Relaxed surfaces of KMnO4 (Pnma)

Miller indices refer to the conventional cell with roughly a = 9.1 Å, b = 5.7 Å, c = 7.4 Å. A slab's termination, or an adsorbate's site, needn't be the most stable one. Unless it was free, the lattice is the bulk crystal's, which may come from another functional.

A (210) slab (12 K, 12 Mn and 48 O atoms), relaxed in r2SCAN+U:
72
Lattice="7.3609 0 0 0 14.4599 0 0 0 25.7359" pbc="T T F"
O 4.718 3.902 6.291
O 6.284 11.109 6.283
O 6.221 5.933 6.925
O 4.8 13.15 6.932
Mn 5.89 12.1 7.447
O 1.056 2.729 7.48
Mn 5.141 4.88 7.454
O 2.625 9.974 7.498
O 3.278 1.374 7.681
O 0.409 8.605 7.677
K 6.013 1.228 7.777
K 5.032 8.472 7.772
O 3.867 5.689 7.997
O 7.177 12.911 7.953
Mn 2.071 2.018 8.486
K 1.136 5.466 8.539
Mn 1.609 9.25 8.493
O 5.792 4.013 8.641
K 2.532 12.688 8.551
O 5.264 11.244 8.654
O 1.292 0.857 9.269
O 2.389 8.086 9.27
O 2.617 3.101 9.525
O 1.052 10.321 9.539
O 6.492 6.842 9.863
O 4.54 14.063 9.872
O 5.952 1.66 10.572
O 5.065 8.889 10.563
Mn 5.041 0.462 11.112
Mn 5.985 7.697 11.104
K 4.686 4.112 11.176
O 2.257 5.723 11.158
K 6.348 11.318 11.208
O 1.425 12.946 11.175
O 0.127 4.228 11.322
O 3.55 11.442 11.345
O 3.803 1.058 11.91
O 7.22 8.304 11.9
K 0.999 1.138 12.086
Mn 1.368 4.81 12.126
O 5.118 6.769 12.079
K 2.668 8.37 12.088
Mn 2.312 12.035 12.147
O 5.915 14 12.086
O 2.262 3.601 12.673
O 1.414 10.833 12.701
O 0.87 5.676 13.364
O 2.815 12.904 13.381
O 6.303 2.218 13.723
O 4.747 9.419 13.721
O 4.929 4.43 13.998
O 6.091 11.646 14.018
O 2.132 1.27 14.608
O 1.529 8.496 14.609
K 6.221 7.038 14.704
K 4.821 14.292 14.702
Mn 5.742 3.286 14.77
Mn 5.286 10.488 14.779
O 3.477 6.84 15.232
O 0.196 14.064 15.242
K 2.324 4.043 15.471
K 1.339 11.267 15.486
O 6.94 3.96 15.566
O 4.072 11.14 15.566
Mn 1.472 0.404 15.79
O 4.753 2.549 15.783
Mn 2.201 7.636 15.788
O 6.275 9.759 15.797
O 1.138 6.572 16.328
O 2.545 13.806 16.323
O 2.627 8.619 16.946
O 1.05 1.384 16.953

A (210) slab with H added as an adsorbate (1 H, 12 K, 12 Mn and 48 O atoms, net moment 1 μB), relaxed in r2SCAN+U with the first 22 atoms held:
73
Lattice="7.3609 0 0 0 14.4599 0 0 0 25.7359" pbc="T T F"
O 4.718 3.902 6.291
O 6.284 11.109 6.283
O 6.221 5.933 6.925
O 4.8 13.15 6.932
Mn 5.89 12.1 7.447
O 1.056 2.729 7.48
Mn 5.141 4.88 7.454
O 2.625 9.974 7.498
O 3.278 1.374 7.681
O 0.409 8.605 7.677
K 6.013 1.228 7.777
K 5.032 8.472 7.772
O 3.867 5.689 7.997
O 7.177 12.911 7.953
Mn 2.071 2.018 8.486
K 1.136 5.466 8.539
Mn 1.609 9.25 8.493
O 5.792 4.013 8.641
K 2.532 12.688 8.551
O 5.264 11.244 8.654
O 1.292 0.857 9.269
O 2.389 8.086 9.27
O 2.621 3.095 9.53
O 1.048 10.321 9.539
O 6.488 6.816 9.864
O 4.546 14.036 9.893
O 5.058 8.871 10.537
O 5.96 1.646 10.555
Mn 5.067 0.445 11.118
O 2.325 5.726 11.102
Mn 5.983 7.689 11.093
K 4.738 4.108 11.185
K 6.287 11.289 11.237
O 1.419 13.004 11.169
O 0.18 4.26 11.334
O 3.488 11.43 11.348
O 3.838 1.037 11.938
O 7.22 8.311 11.874
K 1.034 1.224 12.061
Mn 1.436 4.855 12.107
O 5.125 6.773 12.084
K 2.647 8.399 12.078
Mn 2.264 12.061 12.144
O 5.96 13.992 12.083
O 2.324 3.656 12.687
O 1.316 10.892 12.69
O 0.963 5.773 13.316
O 2.791 12.908 13.385
O 6.281 2.251 13.631
O 4.807 9.492 13.562
O 5 4.505 14.002
O 5.875 11.783 14.203
O 2.149 1.333 14.621
O 1.535 8.607 14.605
K 4.776 14.425 14.639
Mn 5.796 3.315 14.722
K 6.287 7.034 14.693
Mn 5.187 10.456 14.773
O 0.174 14.164 15.23
O 3.573 6.983 15.272
K 1.176 11.382 15.431
O 7.045 3.922 15.49
K 2.416 4.193 15.47
O 3.871 10.83 15.599
O 6.218 9.71 15.732
Mn 1.478 0.455 15.787
O 4.811 2.594 15.75
Mn 2.223 7.719 15.755
O 1.197 6.604 16.308
O 2.529 13.812 16.276
H 3.291 9.399 16.837
O 1.094 1.408 16.982
O 2.58 8.783 17.1

A (210) slab with H added as an adsorbate (1 H, 12 K, 12 Mn and 48 O atoms, net moment 1 μB), relaxed in r2SCAN+U with the first 22 atoms held:
73
Lattice="7.3609 0 0 0 14.4599 0 0 0 25.7359" pbc="T T F"
O 4.718 3.902 6.291
O 6.284 11.109 6.283
O 6.221 5.933 6.925
O 4.8 13.15 6.932
Mn 5.89 12.1 7.447
O 1.056 2.729 7.48
Mn 5.141 4.88 7.454
O 2.625 9.974 7.498
O 3.278 1.374 7.681
O 0.409 8.605 7.677
K 6.013 1.228 7.777
K 5.032 8.472 7.772
O 3.867 5.689 7.997
O 7.177 12.911 7.953
Mn 2.071 2.018 8.486
K 1.136 5.466 8.539
Mn 1.609 9.25 8.493
O 5.792 4.013 8.641
K 2.532 12.688 8.551
O 5.264 11.244 8.654
O 1.292 0.857 9.269
O 2.389 8.086 9.27
O 2.616 3.101 9.527
O 1.05 10.317 9.542
O 6.48 6.824 9.86
O 4.545 14.068 9.87
O 5.079 8.896 10.542
O 5.976 1.655 10.561
Mn 5.052 0.469 11.107
Mn 5.971 7.688 11.093
O 1.383 12.961 11.149
K 4.683 4.088 11.199
O 2.231 5.753 11.201
K 6.333 11.32 11.216
O 3.53 11.49 11.302
O 0.104 4.262 11.39
O 3.815 1.084 11.895
O 7.206 8.272 11.906
K 2.661 8.445 12.021
K 1.013 1.159 12.06
O 5.077 6.776 12.059
Mn 2.293 12.069 12.117
O 5.911 14.002 12.09
Mn 1.366 4.824 12.175
O 2.271 3.604 12.676
O 1.418 10.858 12.686
O 2.798 12.955 13.336
O 0.902 5.663 13.446
O 6.287 2.23 13.676
O 4.745 9.527 13.673
O 4.952 4.453 14.04
O 6.199 11.677 14.033
O 1.481 8.476 14.494
O 2.135 1.245 14.578
K 6.2 7.098 14.634
K 4.804 14.267 14.706
Mn 5.747 3.265 14.765
Mn 5.322 10.55 14.759
O 3.536 6.924 15.404
O 0.134 14.217 15.412
K 2.331 3.992 15.467
K 1.39 11.187 15.512
O 4.131 11.259 15.534
O 6.96 3.879 15.584
Mn 2.209 7.755 15.736
Mn 1.5 0.473 15.837
O 4.746 2.509 15.753
O 6.253 9.756 15.783
O 2.532 13.82 16.334
O 1.027 6.621 16.445
O 2.425 8.856 16.888
O 1.241 1.53 16.985
H 0.928 6.863 17.376

A (210) slab with H added as an adsorbate (1 H, 12 K, 12 Mn and 48 O atoms, net moment 1 μB), relaxed in r2SCAN+U with the first 22 atoms held:
73
Lattice="7.3609 0 0 0 14.4599 0 0 0 25.7359" pbc="T T F"
O 4.718 3.902 6.291
O 6.284 11.109 6.283
O 6.221 5.933 6.925
O 4.8 13.15 6.932
Mn 5.89 12.1 7.447
O 1.056 2.729 7.48
Mn 5.141 4.88 7.454
O 2.625 9.974 7.498
O 3.278 1.374 7.681
O 0.409 8.605 7.677
K 6.013 1.228 7.777
K 5.032 8.472 7.772
O 3.867 5.689 7.997
O 7.177 12.911 7.953
Mn 2.071 2.018 8.486
K 1.136 5.466 8.539
Mn 1.609 9.25 8.493
O 5.792 4.013 8.641
K 2.532 12.688 8.551
O 5.264 11.244 8.654
O 1.292 0.857 9.269
O 2.389 8.086 9.27
O 2.617 3.097 9.531
O 1.048 10.316 9.543
O 6.513 6.829 9.883
O 4.555 14.043 9.891
O 5.957 1.667 10.538
O 5.081 8.886 10.544
Mn 5.067 0.466 11.109
O 2.285 5.756 11.137
Mn 5.98 7.69 11.11
K 4.72 4.109 11.179
O 1.366 12.993 11.15
K 6.249 11.32 11.282
O 3.465 11.462 11.338
O 0.16 4.264 11.36
O 3.834 1.06 11.919
O 7.202 8.286 11.938
K 1.03 1.234 12.025
K 2.649 8.46 12.032
Mn 1.417 4.858 12.134
O 5.089 6.767 12.063
Mn 2.231 12.074 12.132
O 5.964 14.028 12.084
O 2.321 3.656 12.677
O 1.308 10.888 12.686
O 0.944 5.741 13.37
O 2.734 12.942 13.366
O 6.315 2.263 13.64
O 4.725 9.411 13.624
O 4.987 4.488 13.988
O 5.826 11.788 14.164
O 2.164 1.328 14.551
O 1.674 8.534 14.649
K 4.794 14.363 14.645
Mn 5.793 3.316 14.722
K 6.281 7.088 14.65
Mn 5.221 10.41 14.772
O 3.527 6.786 15.264
K 1.108 11.528 15.381
O 0.157 14.294 15.362
O 7.019 3.951 15.508
K 2.388 4.057 15.473
O 4.809 2.576 15.737
O 6.332 9.74 15.719
Mn 1.517 0.558 15.803
Mn 2.301 7.648 15.824
O 3.846 10.863 15.766
O 2.543 13.904 16.31
O 1.189 6.652 16.381
H 3.622 10.105 16.351
O 1.245 1.614 16.947
O 2.811 8.62 16.981

A (210) slab with H added as an adsorbate (1 H, 12 K, 12 Mn and 48 O atoms, net moment 1 μB), relaxed in r2SCAN+U with the first 22 atoms held:
73
Lattice="7.3609 0 0 0 14.4599 0 0 0 25.7359" pbc="T T F"
O 4.718 3.902 6.291
O 6.284 11.109 6.283
O 6.221 5.933 6.925
O 4.8 13.15 6.932
Mn 5.89 12.1 7.447
O 1.056 2.729 7.48
Mn 5.141 4.88 7.454
O 2.625 9.974 7.498
O 3.278 1.374 7.681
O 0.409 8.605 7.677
K 6.013 1.228 7.777
K 5.032 8.472 7.772
O 3.867 5.689 7.997
O 7.177 12.911 7.953
Mn 2.071 2.018 8.486
K 1.136 5.466 8.539
Mn 1.609 9.25 8.493
O 5.792 4.013 8.641
K 2.532 12.688 8.551
O 5.264 11.244 8.654
O 1.292 0.857 9.269
O 2.389 8.086 9.27
O 2.621 3.095 9.529
O 1.052 10.321 9.541
O 6.494 6.907 9.868
O 4.509 14.103 9.886
O 6.018 1.643 10.536
O 4.989 8.888 10.584
Mn 5.077 0.486 11.108
O 2.445 5.718 11.057
Mn 5.966 7.738 11.115
O 1.336 12.951 11.106
K 6.332 11.291 11.206
K 4.751 4.047 11.256
O 0.164 4.487 11.275
O 3.554 11.61 11.335
O 3.881 1.136 11.939
O 7.186 8.408 11.888
K 1.086 1.14 12.112
Mn 1.463 4.952 12.061
O 5.162 6.777 12.111
K 2.626 8.365 12.081
Mn 2.265 12.122 12.107
O 5.932 13.996 12.069
O 2.219 3.681 12.666
O 1.445 10.87 12.668
O 1.076 5.942 13.251
O 2.679 13.057 13.331
O 6.435 2.509 13.389
O 4.701 9.587 13.638
O 6.166 11.719 14.026
O 4.787 4.443 14.227
Mn 5.956 3.401 14.62
O 1.486 8.619 14.596
K 4.713 14.302 14.611
K 6.265 7.033 14.703
Mn 5.268 10.596 14.735
O 2.227 1.497 14.799
O 0.161 14.352 14.801
O 7.142 4.224 15.329
K 2.396 4.356 15.419
O 3.527 7.16 15.375
K 1.321 11.298 15.436
O 4.069 11.317 15.495
Mn 1.292 0.565 15.71
Mn 2.175 7.88 15.843
O 6.181 9.796 15.768
O 5.346 2.31 15.872
O 1.172 6.769 16.401
O 2.184 13.876 16.364
H 6.097 2.128 16.47
O 0.6 1.446 16.839
O 2.473 8.962 16.957

A (210) slab (12 K, 12 Mn and 48 O atoms), relaxed in r2SCAN+U with the first 22 atoms held:
72
Lattice="7.3609 0 0 0 14.4599 0 0 0 25.7359" pbc="T T F"
O 4.718 3.902 6.291
O 6.284 11.109 6.283
O 6.221 5.933 6.925
O 4.8 13.15 6.932
Mn 5.89 12.1 7.447
O 1.056 2.729 7.48
Mn 5.141 4.88 7.454
O 2.625 9.974 7.498
O 3.278 1.374 7.681
O 0.409 8.605 7.677
K 6.013 1.228 7.777
K 5.032 8.472 7.772
O 3.867 5.689 7.997
O 7.177 12.911 7.953
Mn 2.071 2.018 8.486
K 1.136 5.466 8.539
Mn 1.609 9.25 8.493
O 5.792 4.013 8.641
K 2.532 12.688 8.551
O 5.264 11.244 8.654
O 1.292 0.857 9.269
O 2.389 8.086 9.27
O 2.618 3.098 9.528
O 1.05 10.318 9.542
O 6.487 6.823 9.873
O 4.55 14.05 9.872
O 5.954 1.663 10.541
O 5.078 8.895 10.539
Mn 5.048 0.469 11.1
Mn 5.982 7.7 11.099
K 4.715 4.103 11.204
O 2.283 5.755 11.157
K 6.31 11.324 11.225
O 1.375 12.981 11.163
O 0.159 4.251 11.317
O 3.504 11.486 11.315
O 3.806 1.072 11.888
O 7.22 8.303 11.894
K 1.002 1.218 12.039
K 2.667 8.448 12.038
Mn 1.393 4.845 12.126
O 5.102 6.794 12.082
Mn 2.272 12.076 12.13
O 5.925 14.024 12.087
O 2.29 3.645 12.687
O 1.382 10.873 12.696
O 0.882 5.716 13.354
O 2.786 12.951 13.354
O 6.234 2.318 13.604
O 4.799 9.557 13.598
O 4.911 4.532 14.054
O 6.123 11.765 14.065
O 1.525 8.523 14.549
O 2.145 1.295 14.551
Mn 5.729 3.332 14.732
K 6.246 7.116 14.668
Mn 5.301 10.563 14.734
K 4.782 14.349 14.674
O 3.549 7.063 15.369
O 0.12 14.296 15.37
O 6.968 3.934 15.521
K 2.331 4.063 15.493
O 4.06 11.163 15.521
K 1.337 11.291 15.503
O 4.761 2.557 15.736
O 6.264 9.781 15.737
Mn 1.496 0.527 15.804
Mn 2.174 7.756 15.802
O 1.158 6.625 16.297
O 2.509 13.854 16.297
O 1.251 1.582 16.956
O 2.419 8.814 16.951
